Relaxed surfaces of BaPdPtIn2 (P4/nmm)

Miller indices refer to the conventional cell with roughly a = 4.8 Å, c = 10.7 Å. A slab's termination, or an adsorbate's site, needn't be the most stable one. Unless it was free, the lattice is the bulk crystal's, which may come from another functional.

A (103) slab (12 Ba, 24 In, 12 Pd and 12 Pt atoms), relaxed in RPBE with the first 30 atoms held:
60
Lattice="9.8185 0 0 0 18.2931 0 0 0 23.0797" pbc="T T F"
In 3.682 2.07 6.675
In 8.591 2.07 6.675
In 1.227 8.553 7.032
In 6.137 8.553 7.032
Pd 1.227 11.244 7.052
Pd 6.137 11.244 7.052
Pt 3.682 17.613 7.098
Pt 8.591 17.613 7.098
Ba 1.227 14.908 7.308
Ba 6.137 14.908 7.308
Ba 3.682 5.706 7.552
Ba 8.591 5.706 7.552
In 3.682 12.131 7.688
In 8.591 12.131 7.688
Pt 1.227 2.965 7.851
Pt 6.137 2.965 7.851
In 1.227 0.187 8.015
In 6.137 0.187 8.015
Pd 3.682 9.351 8.052
Pd 8.591 9.351 8.052
Pd 1.227 7.424 9.562
Pd 6.137 7.424 9.562
In 3.682 16.57 9.562
In 8.591 16.57 9.562
Pt 3.682 13.776 9.907
Pt 8.591 13.776 9.907
In 1.227 4.693 9.993
In 6.137 4.693 9.993
Ba 1.227 10.939 10.195
Ba 6.137 10.939 10.195
Ba 3.682 1.909 10.359
Ba 8.591 1.909 10.359
In 3.683 8.228 10.532
In 8.59 8.228 10.532
Pt 1.227 17.355 10.671
Pt 6.137 17.358 10.678
In 1.227 14.58 10.92
In 6.137 14.58 10.916
Pd 3.682 5.527 10.977
Pd 8.591 5.527 10.978
Pd 1.228 3.502 12.521
Pd 6.137 3.507 12.523
In 3.683 12.697 12.552
In 8.59 12.697 12.551
Pt 3.677 9.926 12.702
Pt 8.596 9.926 12.701
In 1.228 0.735 12.872
In 6.137 0.738 12.878
Ba 1.227 7.215 13.002
Ba 6.137 7.202 12.999
Ba 3.679 16.247 13.235
Ba 8.594 16.247 13.235
Pt 1.227 13.587 13.421
Pt 6.137 13.587 13.421
Pd 3.681 1.664 13.478
Pd 8.592 1.664 13.478
In 3.68 4.354 13.483
In 8.593 4.354 13.484
In 1.227 10.837 13.879
In 6.137 10.833 13.887

A (103) slab with CO added as an adsorbate (12 Ba, 1 C, 24 In, 1 O, 12 Pd and 12 Pt atoms), relaxed in RPBE with the first 30 atoms held:
62
Lattice="9.8185 0 0 0 18.2931 0 0 0 23.0797" pbc="T T F"
In 3.682 2.07 6.675
In 8.591 2.07 6.675
In 1.227 8.553 7.032
In 6.137 8.553 7.032
Pd 1.227 11.244 7.052
Pd 6.137 11.244 7.052
Pt 3.682 17.613 7.098
Pt 8.591 17.613 7.098
Ba 1.227 14.908 7.308
Ba 6.137 14.908 7.308
Ba 3.682 5.706 7.552
Ba 8.591 5.706 7.552
In 3.682 12.131 7.688
In 8.591 12.131 7.688
Pt 1.227 2.965 7.851
Pt 6.137 2.965 7.851
In 1.227 0.187 8.015
In 6.137 0.187 8.015
Pd 3.682 9.351 8.052
Pd 8.591 9.351 8.052
Pd 1.227 7.424 9.562
Pd 6.137 7.424 9.562
In 3.682 16.57 9.562
In 8.591 16.57 9.562
Pt 3.682 13.776 9.907
Pt 8.591 13.776 9.907
In 1.227 4.693 9.993
In 6.137 4.693 9.993
Ba 1.227 10.939 10.195
Ba 6.137 10.939 10.195
Ba 3.675 1.9 10.37
Ba 8.572 1.897 10.372
In 3.669 8.202 10.529
In 8.578 8.199 10.527
Pt 1.227 17.33 10.672
Pt 6.136 17.384 10.688
In 6.137 14.597 10.888
Pd 3.708 5.489 11.035
Pd 8.613 5.485 11.037
In 1.228 14.535 10.988
Pd 0.93 3.522 12.501
Pd 5.835 3.544 12.503
In 3.635 12.673 12.54
In 8.652 12.672 12.541
Pt 3.693 9.888 12.702
Pt 8.575 9.886 12.698
In 1.253 0.745 12.844
In 6.16 0.774 12.889
Ba 1.138 7.178 13.013
Ba 6.049 7.174 13.011
Ba 3.713 16.263 13.234
Ba 8.578 16.261 13.232
Pt 6.145 13.51 13.331
In 3.382 4.279 13.515
In 8.3 4.269 13.514
Pd 3.695 1.603 13.552
Pd 8.626 1.591 13.559
Pt 1.236 13.651 13.642
In 1.227 10.802 13.846
In 6.137 10.793 13.867
C 1.26 14.388 15.37
O 1.281 14.847 16.453

A (112) slab with O added as an adsorbate (6 Ba, 12 In, 1 O, 6 Pd and 6 Pt atoms), relaxed in RPBE with the first 18 atoms held:
31
Lattice="6.9427 0 0 0 12.8815 0 0 0 23.1997" pbc="T T F"
In 0 10.858 6.725
Pt 0 4.704 7.339
Pd 2.014 9.087 7.315
Pd 4.929 9.087 7.315
In 1.653 2.529 7.482
In 5.29 2.529 7.482
Ba 3.471 5.912 7.538
Ba 3.471 12.182 7.467
Pt 0 0.353 8.149
In 0 7.344 8.097
Pt 3.471 2.926 9.632
In 3.471 9.276 9.574
In 1.736 0.828 10.35
In 5.207 0.828 10.35
Pd 1.736 7.269 10.35
Pd 5.207 7.269 10.35
Ba 0 10.39 10.287
Ba 0 4.147 10.413
Pt 3.471 11.63 10.946
In 3.471 5.231 11.073
Pt 0 1.326 12.526
In 0 7.265 12.61
Ba 3.471 8.591 13.204
In 1.713 12.01 13.18
In 5.23 12.01 13.18
Pd 1.99 5.488 13.304
Pd 4.953 5.488 13.304
Pt 0 9.89 13.309
Ba 3.471 2.265 13.553
In 0 3.699 13.956
O 3.471 12.762 14.218

A (112) slab with O added as an adsorbate (6 Ba, 12 In, 1 O, 6 Pd and 6 Pt atoms), relaxed in RPBE with the first 18 atoms held:
31
Lattice="6.9427 0 0 0 12.8815 0 0 0 23.1997" pbc="T T F"
In 0 10.858 6.725
Pt 0 4.704 7.339
Pd 2.014 9.087 7.315
Pd 4.929 9.087 7.315
In 1.653 2.529 7.482
In 5.29 2.529 7.482
Ba 3.471 5.912 7.538
Ba 3.471 12.182 7.467
Pt 0 0.353 8.149
In 0 7.344 8.097
Pt 3.471 2.926 9.632
In 3.471 9.276 9.574
In 1.736 0.828 10.35
In 5.207 0.828 10.35
Pd 1.736 7.269 10.35
Pd 5.207 7.269 10.35
Ba 0 10.39 10.287
Ba 0 4.147 10.413
In 3.483 5.245 11.036
Pt 3.473 11.609 11.039
Pt 0 1.148 12.505
In 0.009 7.44 12.505
Pd 5.273 5.435 13.061
Pd 1.783 5.537 13.068
Ba 3.459 8.512 13.183
In 1.731 12.002 13.243
In 5.187 11.993 13.235
Pt 6.928 9.953 13.421
Ba 3.378 2.447 13.48
In 6.813 3.415 14.106
O 1.855 3.972 14.513

A (112) slab with OH added as an adsorbate (6 Ba, 1 H, 12 In, 1 O, 6 Pd and 6 Pt atoms), relaxed in RPBE with the first 18 atoms held:
32
Lattice="6.9427 0 0 0 12.8815 0 0 0 23.1997" pbc="T T F"
In 0 10.858 6.725
Pt 0 4.704 7.339
Pd 2.014 9.087 7.315
Pd 4.929 9.087 7.315
In 1.653 2.529 7.482
In 5.29 2.529 7.482
Ba 3.471 5.912 7.538
Ba 3.471 12.182 7.467
Pt 0 0.353 8.149
In 0 7.344 8.097
Pt 3.471 2.926 9.632
In 3.471 9.276 9.574
In 1.736 0.828 10.35
In 5.207 0.828 10.35
Pd 1.736 7.269 10.35
Pd 5.207 7.269 10.35
Ba 0 10.39 10.287
Ba 0 4.147 10.413
In 3.471 5.246 11.066
Pt 3.471 11.621 11.073
Pt 0 1.296 12.536
In 0 7.212 12.622
Ba 3.471 8.578 13.158
In 1.671 11.97 13.179
In 5.272 11.97 13.179
Pd 2.018 5.454 13.332
Pd 4.925 5.454 13.332
Ba 3.471 2.314 13.353
Pt 0 9.83 13.386
In 0 3.679 13.962
O 3.471 12.869 14.618
H 3.471 12.601 15.553

A (103) slab with O added as an adsorbate (12 Ba, 24 In, 1 O, 12 Pd and 12 Pt atoms), relaxed in RPBE with the first 30 atoms held:
61
Lattice="9.8185 0 0 0 18.2931 0 0 0 23.0797" pbc="T T F"
In 3.682 2.07 6.675
In 8.591 2.07 6.675
In 1.227 8.553 7.032
In 6.137 8.553 7.032
Pd 1.227 11.244 7.052
Pd 6.137 11.244 7.052
Pt 3.682 17.613 7.098
Pt 8.591 17.613 7.098
Ba 1.227 14.908 7.308
Ba 6.137 14.908 7.308
Ba 3.682 5.706 7.552
Ba 8.591 5.706 7.552
In 3.682 12.131 7.688
In 8.591 12.131 7.688
Pt 1.227 2.965 7.851
Pt 6.137 2.965 7.851
In 1.227 0.187 8.015
In 6.137 0.187 8.015
Pd 3.682 9.351 8.052
Pd 8.591 9.351 8.052
Pd 1.227 7.424 9.562
Pd 6.137 7.424 9.562
In 3.682 16.57 9.562
In 8.591 16.57 9.562
Pt 3.682 13.776 9.907
Pt 8.591 13.776 9.907
In 1.227 4.693 9.993
In 6.137 4.693 9.993
Ba 1.227 10.939 10.195
Ba 6.137 10.939 10.195
Ba 3.646 1.903 10.349
Ba 8.627 1.903 10.349
In 3.682 8.215 10.525
In 8.591 8.215 10.525
Pt 6.137 17.344 10.599
Pt 1.227 17.395 10.6
In 1.227 14.625 10.918
Pd 3.68 5.52 10.965
Pd 8.593 5.52 10.965
In 6.137 14.616 11.021
Pd 1.227 3.441 12.544
Pd 6.137 3.447 12.514
In 3.715 12.643 12.515
In 8.558 12.643 12.515
Pt 3.7 9.863 12.713
Pt 8.573 9.863 12.713
In 6.137 0.623 12.823
In 1.227 0.653 12.977
Ba 1.227 7.117 12.991
Ba 6.137 7.17 13.006
Pt 1.227 13.37 13.309
Pd 3.729 1.673 13.409
Pd 8.544 1.673 13.409
In 3.685 4.346 13.478
In 8.588 4.346 13.478
Pt 6.137 13.46 13.463
Ba 3.347 16.224 13.684
Ba 8.926 16.224 13.684
In 1.227 10.686 13.892
In 6.137 10.747 13.91
O 1.227 17.173 14.255

A (103) slab with O added as an adsorbate (12 Ba, 24 In, 1 O, 12 Pd and 12 Pt atoms), relaxed in RPBE with the first 30 atoms held:
61
Lattice="9.8185 0 0 0 18.2931 0 0 0 23.0797" pbc="T T F"
In 3.682 2.07 6.675
In 8.591 2.07 6.675
In 1.227 8.553 7.032
In 6.137 8.553 7.032
Pd 1.227 11.244 7.052
Pd 6.137 11.244 7.052
Pt 3.682 17.613 7.098
Pt 8.591 17.613 7.098
Ba 1.227 14.908 7.308
Ba 6.137 14.908 7.308
Ba 3.682 5.706 7.552
Ba 8.591 5.706 7.552
In 3.682 12.131 7.688
In 8.591 12.131 7.688
Pt 1.227 2.965 7.851
Pt 6.137 2.965 7.851
In 1.227 0.187 8.015
In 6.137 0.187 8.015
Pd 3.682 9.351 8.052
Pd 8.591 9.351 8.052
Pd 1.227 7.424 9.562
Pd 6.137 7.424 9.562
In 3.682 16.57 9.562
In 8.591 16.57 9.562
Pt 3.682 13.776 9.907
Pt 8.591 13.776 9.907
In 1.227 4.693 9.993
In 6.137 4.693 9.993
Ba 1.227 10.939 10.195
Ba 6.137 10.939 10.195
Ba 8.591 1.914 10.315
Ba 3.682 1.903 10.369
In 3.682 8.342 10.54
In 8.591 8.193 10.604
Pd 3.682 5.662 10.678
Pt 1.229 17.342 10.661
Pt 6.135 17.342 10.661
In 1.224 14.577 10.918
In 6.14 14.577 10.918
Pd 8.591 5.484 11.014
Pd 1.12 3.461 12.514
Pd 6.243 3.461 12.514
In 3.682 12.799 12.574
In 8.591 12.769 12.558
Pt 8.591 10.038 12.653
Pt 3.682 10.072 12.662
In 1.219 0.708 12.871
In 6.145 0.708 12.871
In 3.682 4.282 13.153
Ba 3.682 16.293 13.24
Ba 1.517 7.155 13.292
Ba 5.847 7.155 13.292
Ba 8.591 16.274 13.269
Pd 8.591 1.713 13.42
Pd 3.682 1.624 13.487
Pt 1.217 13.661 13.454
Pt 6.147 13.661 13.454
In 8.591 4.434 13.573
O 3.682 6.258 13.947
In 1.214 10.898 13.866
In 6.15 10.898 13.866

A (103) slab with OH added as an adsorbate (12 Ba, 1 H, 24 In, 1 O, 12 Pd and 12 Pt atoms), relaxed in RPBE with the first 30 atoms held:
62
Lattice="9.8185 0 0 0 18.2931 0 0 0 23.0797" pbc="T T F"
In 3.682 2.07 6.675
In 8.591 2.07 6.675
In 1.227 8.553 7.032
In 6.137 8.553 7.032
Pd 1.227 11.244 7.052
Pd 6.137 11.244 7.052
Pt 3.682 17.613 7.098
Pt 8.591 17.613 7.098
Ba 1.227 14.908 7.308
Ba 6.137 14.908 7.308
Ba 3.682 5.706 7.552
Ba 8.591 5.706 7.552
In 3.682 12.131 7.688
In 8.591 12.131 7.688
Pt 1.227 2.965 7.851
Pt 6.137 2.965 7.851
In 1.227 0.187 8.015
In 6.137 0.187 8.015
Pd 3.682 9.351 8.052
Pd 8.591 9.351 8.052
Pd 1.227 7.424 9.562
Pd 6.137 7.424 9.562
In 3.682 16.57 9.562
In 8.591 16.57 9.562
Pt 3.682 13.776 9.907
Pt 8.591 13.776 9.907
In 1.227 4.693 9.993
In 6.137 4.693 9.993
Ba 1.227 10.939 10.195
Ba 6.137 10.939 10.195
Ba 3.682 1.911 10.336
Ba 8.592 1.911 10.336
In 3.681 8.21 10.527
In 8.592 8.21 10.527
Pt 6.137 17.353 10.62
Pt 1.227 17.37 10.654
In 1.227 14.598 10.895
Pd 3.679 5.507 10.992
Pd 8.594 5.507 10.992
In 6.137 14.611 10.993
Pd 1.228 3.543 12.548
Pd 6.137 3.468 12.52
In 3.716 12.661 12.528
In 8.557 12.661 12.528
Pt 3.704 9.885 12.703
Pt 8.569 9.884 12.703
In 6.137 0.654 12.842
In 1.227 0.756 12.851
Ba 1.228 7.14 12.991
Ba 6.137 7.194 13.005
Pt 1.227 13.417 13.317
Pd 3.713 1.674 13.427
Pd 8.56 1.675 13.427
In 3.701 4.352 13.512
In 8.573 4.353 13.513
Pt 6.137 13.533 13.464
Ba 3.43 16.249 13.466
Ba 8.843 16.249 13.466
In 1.227 10.721 13.878
In 6.136 10.795 13.9
O 1.227 17.127 14.605
H 1.227 17.624 15.439

A (103) slab with OH added as an adsorbate (12 Ba, 1 H, 24 In, 1 O, 12 Pd and 12 Pt atoms), relaxed in RPBE with the first 30 atoms held:
62
Lattice="9.8185 0 0 0 18.2931 0 0 0 23.0797" pbc="T T F"
In 3.682 2.07 6.675
In 8.591 2.07 6.675
In 1.227 8.553 7.032
In 6.137 8.553 7.032
Pd 1.227 11.244 7.052
Pd 6.137 11.244 7.052
Pt 3.682 17.613 7.098
Pt 8.591 17.613 7.098
Ba 1.227 14.908 7.308
Ba 6.137 14.908 7.308
Ba 3.682 5.706 7.552
Ba 8.591 5.706 7.552
In 3.682 12.131 7.688
In 8.591 12.131 7.688
Pt 1.227 2.965 7.851
Pt 6.137 2.965 7.851
In 1.227 0.187 8.015
In 6.137 0.187 8.015
Pd 3.682 9.351 8.052
Pd 8.591 9.351 8.052
Pd 1.227 7.424 9.562
Pd 6.137 7.424 9.562
In 3.682 16.57 9.562
In 8.591 16.57 9.562
Pt 3.682 13.776 9.907
Pt 8.591 13.776 9.907
In 1.227 4.693 9.993
In 6.137 4.693 9.993
Ba 1.227 10.939 10.195
Ba 6.137 10.939 10.195
Ba 8.591 1.91 10.328
Ba 3.682 1.873 10.393
In 3.682 8.302 10.526
In 8.591 8.167 10.585
Pt 1.226 17.359 10.674
Pt 6.137 17.358 10.674
Pd 3.682 5.619 10.805
In 1.224 14.585 10.914
In 6.14 14.584 10.915
Pd 8.592 5.453 11.064
Pd 1.101 3.512 12.524
Pd 6.259 3.51 12.523
In 8.591 12.717 12.548
In 3.682 12.76 12.566
Pt 3.682 10.016 12.664
Pt 8.591 9.967 12.673
In 1.208 0.728 12.888
In 6.157 0.726 12.888
In 3.681 4.185 13.171
Ba 1.431 7.154 13.158
Ba 5.934 7.156 13.158
Ba 3.681 16.285 13.232
Ba 8.591 16.247 13.254
Pd 8.591 1.727 13.443
Pt 1.215 13.62 13.431
Pt 6.148 13.62 13.431
Pd 3.683 1.537 13.585
In 8.589 4.434 13.644
In 1.213 10.858 13.865
In 6.15 10.859 13.866
O 3.684 6.289 14.402
H 3.683 6.076 15.351

A (103) slab with O added as an adsorbate (12 Ba, 24 In, 1 O, 12 Pd and 12 Pt atoms), relaxed in RPBE with the first 32 atoms held:
61
Lattice="9.8185 0 0 0 18.2931 0 0 0 23.0797" pbc="T T F"
In 3.682 2.07 6.675
In 8.591 2.07 6.675
In 1.227 8.553 7.032
In 6.137 8.553 7.032
Pd 1.227 11.244 7.052
Pd 6.137 11.244 7.052
Pt 3.682 17.613 7.098
Pt 8.591 17.613 7.098
Ba 1.227 14.908 7.308
Ba 6.137 14.908 7.308
Ba 3.682 5.706 7.552
Ba 8.591 5.706 7.552
In 3.682 12.131 7.688
In 8.591 12.131 7.688
Pt 1.227 2.965 7.851
Pt 6.137 2.965 7.851
In 1.227 0.187 8.015
In 6.137 0.187 8.015
Pd 3.682 9.351 8.052
Pd 8.591 9.351 8.052
Pd 1.227 7.424 9.562
Pd 6.137 7.424 9.562
In 3.682 16.57 9.562
In 8.591 16.57 9.562
Pt 3.682 13.776 9.907
Pt 8.591 13.776 9.907
In 1.227 4.693 9.993
In 6.137 4.693 9.993
Ba 1.227 10.939 10.195
Ba 6.137 10.939 10.195
Ba 3.682 1.932 10.384
Ba 8.591 1.932 10.384
In 3.682 8.217 10.525
In 8.591 8.217 10.525
Pt 1.227 17.398 10.6
Pt 6.137 17.356 10.609
In 1.227 14.627 10.915
Pd 3.68 5.522 10.969
Pd 8.593 5.522 10.969
In 6.137 14.622 11.018
Pd 1.227 3.444 12.549
Pd 6.137 3.451 12.53
In 3.714 12.642 12.514
In 8.559 12.642 12.514
Pt 3.7 9.862 12.715
Pt 8.573 9.862 12.715
In 6.137 0.622 12.853
In 1.227 0.657 12.975
Ba 1.227 7.122 12.991
Ba 6.137 7.173 13.007
Pt 1.227 13.373 13.308
Pd 3.727 1.678 13.442
Pd 8.546 1.678 13.442
In 3.683 4.353 13.487
In 8.59 4.353 13.487
Pt 6.137 13.459 13.457
Ba 3.349 16.224 13.673
Ba 8.924 16.224 13.673
In 1.227 10.689 13.894
In 6.137 10.747 13.911
O 1.227 17.173 14.241
